Relaxed structures from a DFT study of an adlayer of atomic Cl on Mo/Si-terminated tetragonal MoSi2(110)

They can include metastable forms and reference structures, such as a clean host or a free molecule. Learned potentials proposed many of the starting structures, and made any amorphous part.

A slab (Cl15Mo28Si56), relaxed in rev-vdW-DF2 with the first 42 atoms held:
99
Lattice="12.0174 0 0 -6.0044 10.4182 0 0 0 22.5" pbc="T T F"
Si 10.746 0.245 6
Mo 8.155 0.744 6
Si 5.564 1.243 6
Si 3.021 1.733 6
Mo 0.43 2.232 6
Si 9.857 2.732 6
Si 7.314 3.222 6
Mo 4.723 3.721 6
Si 2.132 4.22 6
Si -0.411 4.71 6
Mo -3.002 5.209 6
Si 6.424 5.708 6
Si 3.881 6.198 6
Mo 1.29 6.697 6
Si -1.301 7.197 6
Si -3.844 7.686 6
Mo 5.583 8.186 6
Si 2.992 8.685 6
Si 0.449 9.175 6
Mo -2.142 9.674 6
Si -4.733 10.173 6
Mo 0 0 8.274
Si 9.426 0.499 8.274
Si 6.884 0.989 8.274
Mo 4.293 1.488 8.274
Si 1.702 1.988 8.274
Si -0.841 2.477 8.274
Mo 8.585 2.977 8.274
Si 5.994 3.476 8.274
Si 3.451 3.966 8.274
Mo 0.86 4.465 8.274
Si -1.731 4.964 8.274
Si 7.744 5.454 8.274
Mo 5.153 5.953 8.274
Si 2.562 6.452 8.274
Si 0.019 6.942 8.274
Mo -2.572 7.441 8.274
Si 6.854 7.941 8.274
Si 4.312 8.431 8.274
Mo 1.721 8.93 8.274
Si -0.871 9.429 8.274
Si -3.413 9.919 8.274
Mo 8.146 0.719 10.546
Si 5.576 1.268 10.542
Si 3.036 1.741 10.523
Si 9.853 2.731 10.488
Mo 4.705 3.72 10.455
Si -0.365 4.746 10.543
Mo 8.988 5.205 10.492
Si 6.41 5.684 10.545
Si 3.874 6.184 10.503
Mo 1.302 6.708 10.486
Si -3.81 7.665 10.542
Mo 5.607 8.21 10.547
Mo -2.147 9.677 10.498
Si 10.76 0.233 10.618
Mo 0.439 2.224 10.594
Si 7.265 3.229 10.573
Si 2.157 4.227 10.613
Si 2.981 8.693 10.606
Si 0.473 9.152 10.558
Si -4.734 10.17 10.557
Si -1.264 7.186 10.664
Si -1.716 4.951 12.559
Si 2.518 6.443 12.642
Si -0.822 9.389 12.633
Mo 4.297 1.47 12.702
Mo 8.65 2.989 12.67
Mo 5.107 5.963 12.69
Si 1.885 2.132 12.807
Si -0.936 2.442 12.755
Si 7.575 5.273 12.846
Mo -2.564 7.4 12.827
Si 6.912 7.814 12.783
Si 4.283 8.378 12.833
Si -3.378 9.936 12.754
Si 9.421 0.515 12.874
Si 6.817 1.223 12.853
Mo 0.891 4.492 12.894
Si 3.59 3.974 12.954
Mo 1.76 8.998 12.997
Mo 5.99 10.378 13.026
Si 5.982 3.477 13.53
Si -0.45 6.27 14.212
Cl 1.354 1.12 14.738
Cl -0.327 3.34 14.678
Cl 8.35 6.084 14.73
Cl 7.241 0.342 14.821
Cl 6.48 8.698 14.789
Cl -2.534 8.948 14.76
Cl 10.457 0.5 14.93
Cl 2.511 4.361 14.927
Cl 0.463 8.037 14.942
Cl 3.256 8.309 14.862
Cl 4.235 1.309 15.101
Cl 8.866 3.058 15.057
Cl 5.096 6.123 15.084
Cl 6.084 3.47 15.618
Cl -0.953 5.803 16.221

A slab (Cl15Mo28Si56), relaxed in rev-vdW-DF2 with the first 42 atoms held:
99
Lattice="12.0174 0 0 -6.0044 10.4182 0 0 0 22.5" pbc="T T F"
Si 10.746 0.245 6
Mo 8.155 0.744 6
Si 5.564 1.243 6
Si 3.021 1.733 6
Mo 0.43 2.232 6
Si 9.857 2.732 6
Si 7.314 3.222 6
Mo 4.723 3.721 6
Si 2.132 4.22 6
Si -0.411 4.71 6
Mo -3.002 5.209 6
Si 6.424 5.708 6
Si 3.881 6.198 6
Mo 1.29 6.697 6
Si -1.301 7.197 6
Si -3.844 7.686 6
Mo 5.583 8.186 6
Si 2.992 8.685 6
Si 0.449 9.175 6
Mo -2.142 9.674 6
Si -4.733 10.173 6
Mo 0 0 8.274
Si 9.426 0.499 8.274
Si 6.884 0.989 8.274
Mo 4.293 1.488 8.274
Si 1.702 1.988 8.274
Si -0.841 2.477 8.274
Mo 8.585 2.977 8.274
Si 5.994 3.476 8.274
Si 3.451 3.966 8.274
Mo 0.86 4.465 8.274
Si -1.731 4.964 8.274
Si 7.744 5.454 8.274
Mo 5.153 5.953 8.274
Si 2.562 6.452 8.274
Si 0.019 6.942 8.274
Mo -2.572 7.441 8.274
Si 6.854 7.941 8.274
Si 4.312 8.431 8.274
Mo 1.721 8.93 8.274
Si -0.871 9.429 8.274
Si -3.413 9.919 8.274
Mo 8.148 0.758 10.524
Si 5.578 1.256 10.543
Si 3.034 1.745 10.516
Si 9.85 2.72 10.491
Mo 4.708 3.723 10.46
Si -0.368 4.752 10.541
Mo 8.991 5.206 10.505
Si 3.882 6.214 10.519
Mo 1.297 6.693 10.471
Si -3.817 7.667 10.544
Mo 5.608 8.192 10.526
Mo -2.138 9.681 10.481
Si -4.753 10.168 10.533
Si 10.755 0.205 10.649
Mo 0.431 2.221 10.588
Si 7.266 3.234 10.576
Si 2.159 4.226 10.595
Si 6.406 5.688 10.555
Si 2.998 8.697 10.632
Si 0.465 9.153 10.578
Si -1.256 7.206 10.681
Si -1.702 4.936 12.568
Si 2.53 6.476 12.608
Si -3.429 9.925 12.612
Mo 4.283 1.455 12.709
Mo 8.644 2.989 12.686
Mo 5.116 5.97 12.73
Si 6.826 1.195 12.834
Si 1.873 2.094 12.805
Si -0.948 2.427 12.758
Mo -2.578 7.423 12.826
Si 6.882 7.86 12.768
Mo 1.661 8.995 12.792
Si -0.876 9.38 12.765
Si 9.42 0.427 12.855
Si 3.578 3.969 12.918
Mo 0.905 4.45 12.869
Si 7.598 5.317 12.85
Mo 5.993 10.374 13.05
Si 4.064 8.317 13.42
Si 5.988 3.448 13.505
Si -0.392 6.24 14.173
Cl -0.319 3.327 14.672
Cl 7.257 0.21 14.773
Cl 1.377 1.123 14.752
Cl 8.4 6.096 14.751
Cl 0.99 7.708 14.82
Cl 6.68 8.711 14.819
Cl 10.472 0.541 14.915
Cl 2.505 4.397 14.912
Cl -1.954 8.754 14.854
Cl 4.232 1.254 15.071
Cl 8.854 3.039 15.059
Cl 5.239 6.029 15.065
Cl 6.061 3.392 15.612
Cl 3.661 8.302 15.571
Cl -0.868 5.832 16.19

A slab (Cl15Mo28Si56), relaxed in rev-vdW-DF2 with the first 42 atoms held:
99
Lattice="12.0174 0 0 -6.0044 10.4182 0 0 0 22.5" pbc="T T F"
Si 10.746 0.245 6
Mo 8.155 0.744 6
Si 5.564 1.243 6
Si 3.021 1.733 6
Mo 0.43 2.232 6
Si 9.857 2.732 6
Si 7.314 3.222 6
Mo 4.723 3.721 6
Si 2.132 4.22 6
Si -0.411 4.71 6
Mo -3.002 5.209 6
Si 6.424 5.708 6
Si 3.881 6.198 6
Mo 1.29 6.697 6
Si -1.301 7.197 6
Si -3.844 7.686 6
Mo 5.583 8.186 6
Si 2.992 8.685 6
Si 0.449 9.175 6
Mo -2.142 9.674 6
Si -4.733 10.173 6
Mo 0 0 8.274
Si 9.426 0.499 8.274
Si 6.884 0.989 8.274
Mo 4.293 1.488 8.274
Si 1.702 1.988 8.274
Si -0.841 2.477 8.274
Mo 8.585 2.977 8.274
Si 5.994 3.476 8.274
Si 3.451 3.966 8.274
Mo 0.86 4.465 8.274
Si -1.731 4.964 8.274
Si 7.744 5.454 8.274
Mo 5.153 5.953 8.274
Si 2.562 6.452 8.274
Si 0.019 6.942 8.274
Mo -2.572 7.441 8.274
Si 6.854 7.941 8.274
Si 4.312 8.431 8.274
Mo 1.721 8.93 8.274
Si -0.871 9.429 8.274
Si -3.413 9.919 8.274
Mo 8.174 0.729 10.464
Si 3.055 1.751 10.527
Si 9.823 2.736 10.516
Mo 4.706 3.731 10.46
Mo 8.981 5.202 10.51
Si 3.876 6.184 10.48
Mo 1.292 6.697 10.473
Si -3.811 7.68 10.546
Mo 5.606 8.204 10.516
Si 2.98 8.701 10.513
Si 0.467 9.142 10.539
Mo -2.128 9.674 10.547
Si -4.75 10.17 10.526
Si 10.732 0.25 10.631
Si 5.624 1.289 10.589
Mo 0.433 2.222 10.602
Si 7.264 3.203 10.624
Si 2.142 4.215 10.616
Si -0.388 4.731 10.575
Si 6.42 5.672 10.556
Si -1.274 7.188 10.706
Si -1.689 5.02 12.646
Si 2.54 6.395 12.58
Si 4.259 8.467 12.636
Si -0.586 9.677 12.642
Mo 4.318 1.53 12.739
Mo 8.592 2.993 12.743
Mo 5.065 6.006 12.686
Si -3.417 10.023 12.689
Si 1.853 2.092 12.819
Si -0.996 2.431 12.765
Mo -2.64 7.379 12.849
Si 6.861 7.793 12.778
Mo 1.776 8.898 12.778
Si 9.236 0.512 12.896
Si 3.625 3.969 12.905
Si 7.594 5.367 12.904
Mo 0.903 4.44 12.953
Mo 5.973 10.387 12.993
Si 6.892 1.045 13.577
Si 6.007 3.528 13.562
Si -0.508 7.714 14.182
Cl -2.849 9.129 14.591
Cl -0.412 3.391 14.725
Cl 1.22 1.123 14.768
Cl 0.639 6.042 14.826
Cl 6.338 8.676 14.76
Cl 10.304 0.416 14.869
Cl 2.624 4.048 14.898
Cl 8.444 6.113 14.862
Cl 4.641 6.337 15
Cl 2.492 8.449 15.008
Cl 4.127 1.386 15.121
Cl 8.821 3.109 15.111
Cl 6.989 0.686 15.63
Cl 5.975 3.771 15.646
Cl -0.632 8.263 16.221

A slab (Cl15Mo28Si56), relaxed in rev-vdW-DF2 with the first 42 atoms held:
99
Lattice="12.0174 0 0 -6.0044 10.4182 0 0 0 22.5" pbc="T T F"
Si 10.746 0.245 6
Mo 8.155 0.744 6
Si 5.564 1.243 6
Si 3.021 1.733 6
Mo 0.43 2.232 6
Si 9.857 2.732 6
Si 7.314 3.222 6
Mo 4.723 3.721 6
Si 2.132 4.22 6
Si -0.411 4.71 6
Mo -3.002 5.209 6
Si 6.424 5.708 6
Si 3.881 6.198 6
Mo 1.29 6.697 6
Si -1.301 7.197 6
Si -3.844 7.686 6
Mo 5.583 8.186 6
Si 2.992 8.685 6
Si 0.449 9.175 6
Mo -2.142 9.674 6
Si -4.733 10.173 6
Mo 0 0 8.274
Si 9.426 0.499 8.274
Si 6.884 0.989 8.274
Mo 4.293 1.488 8.274
Si 1.702 1.988 8.274
Si -0.841 2.477 8.274
Mo 8.585 2.977 8.274
Si 5.994 3.476 8.274
Si 3.451 3.966 8.274
Mo 0.86 4.465 8.274
Si -1.731 4.964 8.274
Si 7.744 5.454 8.274
Mo 5.153 5.953 8.274
Si 2.562 6.452 8.274
Si 0.019 6.942 8.274
Mo -2.572 7.441 8.274
Si 6.854 7.941 8.274
Si 4.312 8.431 8.274
Mo 1.721 8.93 8.274
Si -0.871 9.429 8.274
Si -3.413 9.919 8.274
Si 10.758 0.263 10.539
Si 5.537 1.24 10.515
Mo 0.43 2.227 10.458
Si 7.321 3.22 10.51
Mo 4.738 3.733 10.47
Si -0.333 4.674 10.52
Si 6.389 5.734 10.527
Mo 1.292 6.691 10.535
Mo 5.564 8.178 10.518
Si 2.97 8.691 10.55
Si 0.461 9.172 10.544
Mo -2.132 9.622 10.508
Si -4.736 10.217 10.503
Mo 8.162 0.745 10.558
Si 2.997 1.778 10.623
Si 9.881 2.714 10.6
Mo -2.986 5.256 10.578
Si 3.877 6.159 10.562
Si -1.288 7.193 10.571
Si -3.851 7.712 10.564
Si 2.176 4.155 10.717
Si 5.927 3.535 12.614
Si -1.593 4.71 12.633
Si -3.498 10.015 12.602
Si 6.79 1.027 12.742
Mo 4.317 1.407 12.707
Mo 8.465 3.041 12.742
Si 7.629 5.508 12.672
Si 2.579 6.435 12.72
Mo -5.98 10.392 12.729
Si 9.583 0.663 12.782
Si -0.06 6.92 12.841
Si 4.301 8.539 12.755
Mo 1.719 8.92 12.763
Si -0.777 9.464 12.812
Mo 0.842 4.463 12.864
Mo 5.174 6.025 12.901
Mo -2.587 7.518 12.922
Si 6.902 7.993 12.855
Si 1.751 2.006 13.431
Si -0.794 2.377 13.455
Si 3.145 4.614 14.187
Cl 9.141 4.755 14.508
Cl 4.555 2.908 14.57
Cl 4.699 7.601 14.726
Cl 2.824 10.147 14.668
Cl 7.389 2.104 14.802
Cl 1.797 7.444 14.76
Cl -1.501 10.313 14.794
Cl -1.172 7.242 14.914
Cl -4.041 7.871 14.882
Cl 6.283 5.247 15.029
Cl 6.019 10.142 15.093
Cl 0.428 4.715 15.226
Cl 10.634 2.353 15.499
Cl 1.975 1.88 15.564
Cl 3.285 5.09 16.227

A slab (Cl16Mo28Si56), relaxed in rev-vdW-DF2 with the first 42 atoms held:
100
Lattice="12.0174 0 0 -6.0044 10.4182 0 0 0 22.5" pbc="T T F"
Si 10.746 0.245 6
Mo 8.155 0.744 6
Si 5.564 1.243 6
Si 3.021 1.733 6
Mo 0.43 2.232 6
Si 9.857 2.732 6
Si 7.314 3.222 6
Mo 4.723 3.721 6
Si 2.132 4.22 6
Si -0.411 4.71 6
Mo -3.002 5.209 6
Si 6.424 5.708 6
Si 3.881 6.198 6
Mo 1.29 6.697 6
Si -1.301 7.197 6
Si -3.844 7.686 6
Mo 5.583 8.186 6
Si 2.992 8.685 6
Si 0.449 9.175 6
Mo -2.142 9.674 6
Si -4.733 10.173 6
Mo 0 0 8.274
Si 9.426 0.499 8.274
Si 6.884 0.989 8.274
Mo 4.293 1.488 8.274
Si 1.702 1.988 8.274
Si -0.841 2.477 8.274
Mo 8.585 2.977 8.274
Si 5.994 3.476 8.274
Si 3.451 3.966 8.274
Mo 0.86 4.465 8.274
Si -1.731 4.964 8.274
Si 7.744 5.454 8.274
Mo 5.153 5.953 8.274
Si 2.562 6.452 8.274
Si 0.019 6.942 8.274
Mo -2.572 7.441 8.274
Si 6.854 7.941 8.274
Si 4.312 8.431 8.274
Mo 1.721 8.93 8.274
Si -0.871 9.429 8.274
Si -3.413 9.919 8.274
Si 10.751 0.248 10.534
Mo 8.173 0.746 10.52
Mo 0.453 2.227 10.456
Si 7.295 3.223 10.491
Mo 4.73 3.706 10.479
Si -0.395 4.705 10.523
Si 6.396 5.725 10.542
Mo 1.3 6.704 10.505
Mo 5.569 8.185 10.502
Si 2.965 8.68 10.53
Mo -2.163 9.678 10.525
Si -4.72 10.168 10.509
Si 5.514 1.208 10.564
Si 9.897 2.719 10.585
Si 2.17 4.232 10.62
Mo -2.995 5.228 10.558
Si 3.882 6.17 10.613
Si -1.326 7.229 10.558
Si -3.848 7.685 10.607
Si 3.037 1.756 10.652
Si 0.417 9.185 10.666
Si 6.835 1.043 12.6
Si 5.955 3.548 12.645
Si -0.028 7.019 12.605
Si 1.34 1.927 12.695
Mo 8.468 2.969 12.688
Si -1.653 4.71 12.742
Si 7.648 5.484 12.708
Si 4.259 8.471 12.744
Si -3.412 9.897 12.748
Mo 6.031 10.358 12.715
Si 9.588 0.664 12.791
Mo 0.789 4.526 12.757
Mo 1.744 8.958 12.824
Mo 5.17 5.968 12.857
Si 2.587 6.299 12.897
Si 6.849 7.927 12.854
Mo 4.352 1.496 13
Mo -2.635 7.361 12.955
Si -0.938 2.465 13.594
Cl 2.635 3.189 13.863
Si -0.253 9.91 14.091
Cl -2.379 5.493 14.673
Cl 2.883 10.288 14.693
Cl 3.093 0.329 14.83
Cl 1.82 7.457 14.771
Cl 4.763 7.553 14.795
Cl -4.228 7.756 14.87
Cl -1.322 8.188 14.887
Cl 8.055 2.857 15.014
Cl 0.565 4.883 15.112
Cl 6.097 10.211 15.106
Si 5.032 4.835 15.212
Cl 5.058 2.618 15.302
Cl -1.055 2.457 15.666
Cl 0.219 10.386 16.105
Cl 3.43 5.097 16.512
Cl 6.579 5.225 16.549

A slab (Cl16Mo28Si56), relaxed in rev-vdW-DF2 with the first 42 atoms held:
100
Lattice="12.0174 0 0 -6.0044 10.4182 0 0 0 22.5" pbc="T T F"
Si 10.746 0.245 6
Mo 8.155 0.744 6
Si 5.564 1.243 6
Si 3.021 1.733 6
Mo 0.43 2.232 6
Si 9.857 2.732 6
Si 7.314 3.222 6
Mo 4.723 3.721 6
Si 2.132 4.22 6
Si -0.411 4.71 6
Mo -3.002 5.209 6
Si 6.424 5.708 6
Si 3.881 6.198 6
Mo 1.29 6.697 6
Si -1.301 7.197 6
Si -3.844 7.686 6
Mo 5.583 8.186 6
Si 2.992 8.685 6
Si 0.449 9.175 6
Mo -2.142 9.674 6
Si -4.733 10.173 6
Mo 0 0 8.274
Si 9.426 0.499 8.274
Si 6.884 0.989 8.274
Mo 4.293 1.488 8.274
Si 1.702 1.988 8.274
Si -0.841 2.477 8.274
Mo 8.585 2.977 8.274
Si 5.994 3.476 8.274
Si 3.451 3.966 8.274
Mo 0.86 4.465 8.274
Si -1.731 4.964 8.274
Si 7.744 5.454 8.274
Mo 5.153 5.953 8.274
Si 2.562 6.452 8.274
Si 0.019 6.942 8.274
Mo -2.572 7.441 8.274
Si 6.854 7.941 8.274
Si 4.312 8.431 8.274
Mo 1.721 8.93 8.274
Si -0.871 9.429 8.274
Si -3.413 9.919 8.274
Mo 0.4 2.239 10.475
Si 9.832 2.76 10.479
Mo 4.705 3.706 10.484
Mo -2.982 5.223 10.451
Si 3.901 6.179 10.529
Si -1.298 7.197 10.49
Si -3.858 7.661 10.518
Mo 5.602 8.19 10.531
Si 0.477 9.186 10.534
Mo -2.142 9.675 10.467
Si -4.745 10.204 10.541
Si 10.753 0.224 10.595
Mo 8.133 0.73 10.573
Si 5.527 1.265 10.561
Si 7.295 3.276 10.628
Si 2.105 4.171 10.578
Si -0.423 4.734 10.585
Si 6.463 5.664 10.616
Mo 1.304 6.715 10.563
Si 3 8.684 10.621
Si 2.964 1.738 10.703
Si -0.853 2.537 12.596
Mo -2.55 7.521 12.631
Si -0.846 9.419 12.601
Si -3.481 9.927 12.629
Mo 8.688 3.018 12.736
Si 3.494 4.001 12.68
Mo 5.144 5.904 12.749
Si -0.113 6.861 12.748
Si 9.49 0.558 12.825
Si 6.753 1.3 12.787
Si 2.653 6.431 12.823
Si 6.938 7.763 12.804
Mo 4.261 1.3 12.875
Mo 0.819 4.524 12.888
Si -1.864 5.048 12.891
Si 4.356 8.39 12.862
Mo 5.976 10.379 12.888
Mo 1.803 8.937 12.968
Si 6.181 3.585 13.507
Si 7.809 5.537 13.508
Cl 0.603 2.441 14.272
Cl 3.408 2.867 14.537
Cl 7.332 0.299 14.651
Cl 0.397 7.863 14.693
Cl 6.595 8.77 14.742
Cl 2.033 5.494 14.818
Cl 10.596 0.486 14.878
Cl -0.887 4.988 14.89
Cl 3.281 8.404 14.905
Cl 9.026 2.88 15.08
Cl 4.981 5.992 15.15
Cl -2.475 8.284 15.129
Si 3.947 0.019 15.249
Cl 6.123 3.149 15.585
Cl 7.98 5.781 15.591
Cl 2.25 0.613 16.342
Cl -0.752 10.38 16.887

A slab (Cl16Mo28Si56), relaxed in rev-vdW-DF2 with the first 42 atoms held:
100
Lattice="12.0174 0 0 -6.0044 10.4182 0 0 0 22.5" pbc="T T F"
Si 10.746 0.245 6
Mo 8.155 0.744 6
Si 5.564 1.243 6
Si 3.021 1.733 6
Mo 0.43 2.232 6
Si 9.857 2.732 6
Si 7.314 3.222 6
Mo 4.723 3.721 6
Si 2.132 4.22 6
Si -0.411 4.71 6
Mo -3.002 5.209 6
Si 6.424 5.708 6
Si 3.881 6.198 6
Mo 1.29 6.697 6
Si -1.301 7.197 6
Si -3.844 7.686 6
Mo 5.583 8.186 6
Si 2.992 8.685 6
Si 0.449 9.175 6
Mo -2.142 9.674 6
Si -4.733 10.173 6
Mo 0 0 8.274
Si 9.426 0.499 8.274
Si 6.884 0.989 8.274
Mo 4.293 1.488 8.274
Si 1.702 1.988 8.274
Si -0.841 2.477 8.274
Mo 8.585 2.977 8.274
Si 5.994 3.476 8.274
Si 3.451 3.966 8.274
Mo 0.86 4.465 8.274
Si -1.731 4.964 8.274
Si 7.744 5.454 8.274
Mo 5.153 5.953 8.274
Si 2.562 6.452 8.274
Si 0.019 6.942 8.274
Mo -2.572 7.441 8.274
Si 6.854 7.941 8.274
Si 4.312 8.431 8.274
Mo 1.721 8.93 8.274
Si -0.871 9.429 8.274
Si -3.413 9.919 8.274
Mo -2.996 5.228 10.44
Si 3.042 1.718 10.469
Mo 0.411 2.197 10.51
Si 9.845 2.792 10.528
Mo 4.701 3.707 10.455
Si 2.116 4.22 10.512
Si 3.894 6.169 10.515
Si -1.317 7.193 10.53
Si -3.843 7.653 10.522
Mo -2.135 9.688 10.482
Si 10.756 0.231 10.601
Mo 8.157 0.735 10.587
Si 5.575 1.284 10.553
Si 7.317 3.286 10.65
Si -0.448 4.722 10.599
Si 6.455 5.642 10.614
Mo 1.286 6.734 10.581
Mo 5.587 8.188 10.573
Si 2.975 8.689 10.616
Si 0.46 9.193 10.553
Si -4.742 10.145 10.562
Si 1.79 1.975 12.557
Mo 4.261 1.472 12.744
Si -0.872 2.529 12.717
Si 3.47 3.93 12.703
Mo 0.899 4.409 12.704
Mo 5.083 5.827 12.732
Si -0.19 6.808 12.748
Mo -2.583 7.561 12.711
Si 6.938 7.651 12.739
Si -0.877 9.443 12.735
Si 6.871 1.327 12.782
Mo 8.734 3.067 12.789
Si 2.626 6.389 12.774
Si -3.464 9.92 12.769
Si 9.498 0.535 12.883
Si 4.273 8.325 12.852
Mo 1.771 8.961 12.983
Mo 6.011 10.312 12.991
Si -1.721 5.115 13.503
Si 7.808 5.46 13.48
Si 6.152 3.507 13.585
Cl 0.237 2.969 14.617
Cl 4.673 0.133 14.743
Cl 7.476 0.312 14.688
Cl 3.414 2.865 14.695
Cl 1.843 5.513 14.693
Cl 0.33 7.866 14.674
Cl 6.244 8.388 14.671
Cl 1.648 0.35 14.839
Cl 10.612 0.453 14.932
Cl 3.198 8.342 14.926
Cl 4.757 5.772 15.108
Cl -2.691 8.001 15.055
Cl 9.035 2.882 15.151
Cl 6.136 2.991 15.644
Cl -1.249 5.335 15.572
Cl 7.66 5.669 15.569

A slab (Cl16Mo28Si56), relaxed in rev-vdW-DF2 with the first 42 atoms held:
100
Lattice="12.0174 0 0 -6.0044 10.4182 0 0 0 22.5" pbc="T T F"
Si 10.746 0.245 6
Mo 8.155 0.744 6
Si 5.564 1.243 6
Si 3.021 1.733 6
Mo 0.43 2.232 6
Si 9.857 2.732 6
Si 7.314 3.222 6
Mo 4.723 3.721 6
Si 2.132 4.22 6
Si -0.411 4.71 6
Mo -3.002 5.209 6
Si 6.424 5.708 6
Si 3.881 6.198 6
Mo 1.29 6.697 6
Si -1.301 7.197 6
Si -3.844 7.686 6
Mo 5.583 8.186 6
Si 2.992 8.685 6
Si 0.449 9.175 6
Mo -2.142 9.674 6
Si -4.733 10.173 6
Mo 0 0 8.274
Si 9.426 0.499 8.274
Si 6.884 0.989 8.274
Mo 4.293 1.488 8.274
Si 1.702 1.988 8.274
Si -0.841 2.477 8.274
Mo 8.585 2.977 8.274
Si 5.994 3.476 8.274
Si 3.451 3.966 8.274
Mo 0.86 4.465 8.274
Si -1.731 4.964 8.274
Si 7.744 5.454 8.274
Mo 5.153 5.953 8.274
Si 2.562 6.452 8.274
Si 0.019 6.942 8.274
Mo -2.572 7.441 8.274
Si 6.854 7.941 8.274
Si 4.312 8.431 8.274
Mo 1.721 8.93 8.274
Si -0.871 9.429 8.274
Si -3.413 9.919 8.274
Si 5.564 1.275 10.547
Si 3.035 1.704 10.524
Mo 0.419 2.204 10.514
Si 9.842 2.787 10.51
Mo 4.7 3.699 10.464
Si 2.109 4.209 10.514
Mo -2.992 5.236 10.453
Si 3.884 6.166 10.515
Si -1.319 7.204 10.545
Si -3.821 7.696 10.536
Mo 5.582 8.153 10.55
Mo -2.12 9.69 10.463
Si 10.748 0.215 10.56
Mo 8.159 0.743 10.568
Si 7.314 3.292 10.643
Si -0.444 4.732 10.587
Si 6.45 5.645 10.604
Mo 1.284 6.73 10.555
Si 2.97 8.685 10.605
Si 0.458 9.197 10.55
Si -4.705 10.124 10.614
Si 1.716 1.81 12.64
Si 6.877 1.333 12.729
Si -0.883 2.537 12.652
Si 3.444 3.903 12.693
Mo 0.9 4.432 12.692
Mo 5.076 5.824 12.74
Si 6.943 7.607 12.683
Si -0.906 9.483 12.692
Mo 4.283 1.5 12.812
Mo 8.73 3.073 12.778
Si 2.622 6.392 12.757
Si -0.146 6.871 12.754
Mo -2.578 7.61 12.757
Si 4.244 8.357 12.841
Mo 5.932 10.309 12.756
Si 9.51 0.534 12.885
Mo 1.726 8.928 12.959
Si -1.689 5.113 13.421
Si 7.827 5.442 13.505
Si -3.536 10.077 13.526
Si 6.137 3.502 13.583
Cl 0.47 2.818 14.519
Cl 7.578 0.32 14.632
Cl 6.316 8.467 14.568
Cl 3.448 2.862 14.739
Cl 1.86 5.505 14.69
Cl 0.368 7.864 14.722
Cl 4.828 0.147 14.785
Cl 10.787 0.48 14.934
Cl 3.249 8.371 14.894
Cl 9.064 2.855 15.111
Cl 4.782 5.786 15.09
Cl -2.572 7.901 15.102
Cl -1.175 5.196 15.498
Cl 2.003 0.198 15.596
Cl 7.69 5.665 15.59
Cl 6.183 2.999 15.65
